Relaxed point defects in Cu3PSe3S (Pmn21)

Each is one defect in a periodic cell, named by the atoms that it adds and removes. Nearby atoms may have rearranged, and its site needn't be the most stable one. Unless it was free, the lattice is the bulk crystal's, which may come from another functional.

Se in place of one P atom (Cu24P7S8Se25, charge +1), loosely relaxed in r2SCAN:
64
Lattice="7.5864 6.591 -6.2541 7.5864 -6.591 -6.2541 -7.5864 6.591 -6.2541" pbc="T T T"
Se 5.749 4.415 -16.372
Se 9.425 4.418 -16.372
P 7.587 5.461 -15.552
S 7.585 5.42 -13.446
Se 3.812 5.693 -13.256
Se 1.943 2.138 -13.232
Se 5.642 2.214 -13.229
Se 9.517 2.207 -13.228
Se 1.953 8.806 -13.235
Cu -0.008 0.874 -12.485
Cu 1.881 4.453 -12.524
Cu 5.761 4.514 -12.483
Cu 9.406 4.508 -12.477
Cu 1.841 11.112 -12.5
Cu 7.569 0.983 -12.405
P 3.812 1.148 -12.423
P 11.355 1.151 -12.423
P 3.794 7.771 -12.427
S 3.825 1.117 -10.32
S 11.345 1.115 -10.324
S 3.773 7.793 -10.307
Se -2.131 4.303 -10.232
Se 2.095 4.317 -10.204
Se 0.002 7.64 -10.188
Se -0.006 0.981 -10.09
Se 5.734 4.385 -10.109
Se 9.428 4.392 -10.102
Se 5.732 -2.247 -10.008
Se 9.439 -2.249 -10.007
Se 7.59 0.942 -10.019
Cu 3.781 -0.929 -9.394
Cu 11.391 -0.929 -9.396
Cu -2.022 2.099 -9.376
Cu 2.014 2.094 -9.382
Cu 5.604 2.097 -9.352
Cu 9.577 2.106 -9.355
Cu 3.841 5.714 -9.421
Cu -1.943 8.689 -9.362
Cu 1.941 8.7 -9.358
P 7.583 5.42 -9.301
P 7.587 -1.181 -9.248
Se -0.02 5.387 -9.208
S 7.589 5.408 -7.192
S 7.588 -1.205 -7.131
Se 5.634 -4.453 -6.979
Se 3.767 -0.906 -7
Se -1.952 2.234 -6.979
Se 1.955 2.226 -6.981
Se 5.626 2.219 -6.978
Se -3.763 5.655 -7.013
Se 3.769 5.662 -7.017
S 0.022 5.478 -6.831
Cu 5.709 -2.135 -6.285
Cu -0.003 0.916 -6.308
Cu 7.578 0.91 -6.295
P 3.792 1.171 -6.173
Cu 5.746 4.527 -6.247
Cu -1.823 4.506 -6.12
Cu 1.851 4.486 -6.119
S 3.806 1.206 -4.055
Se -0.003 0.9 -3.9
Cu 3.748 -0.87 -3.161
Cu -1.962 1.991 -3.088
Cu 1.953 1.991 -3.085
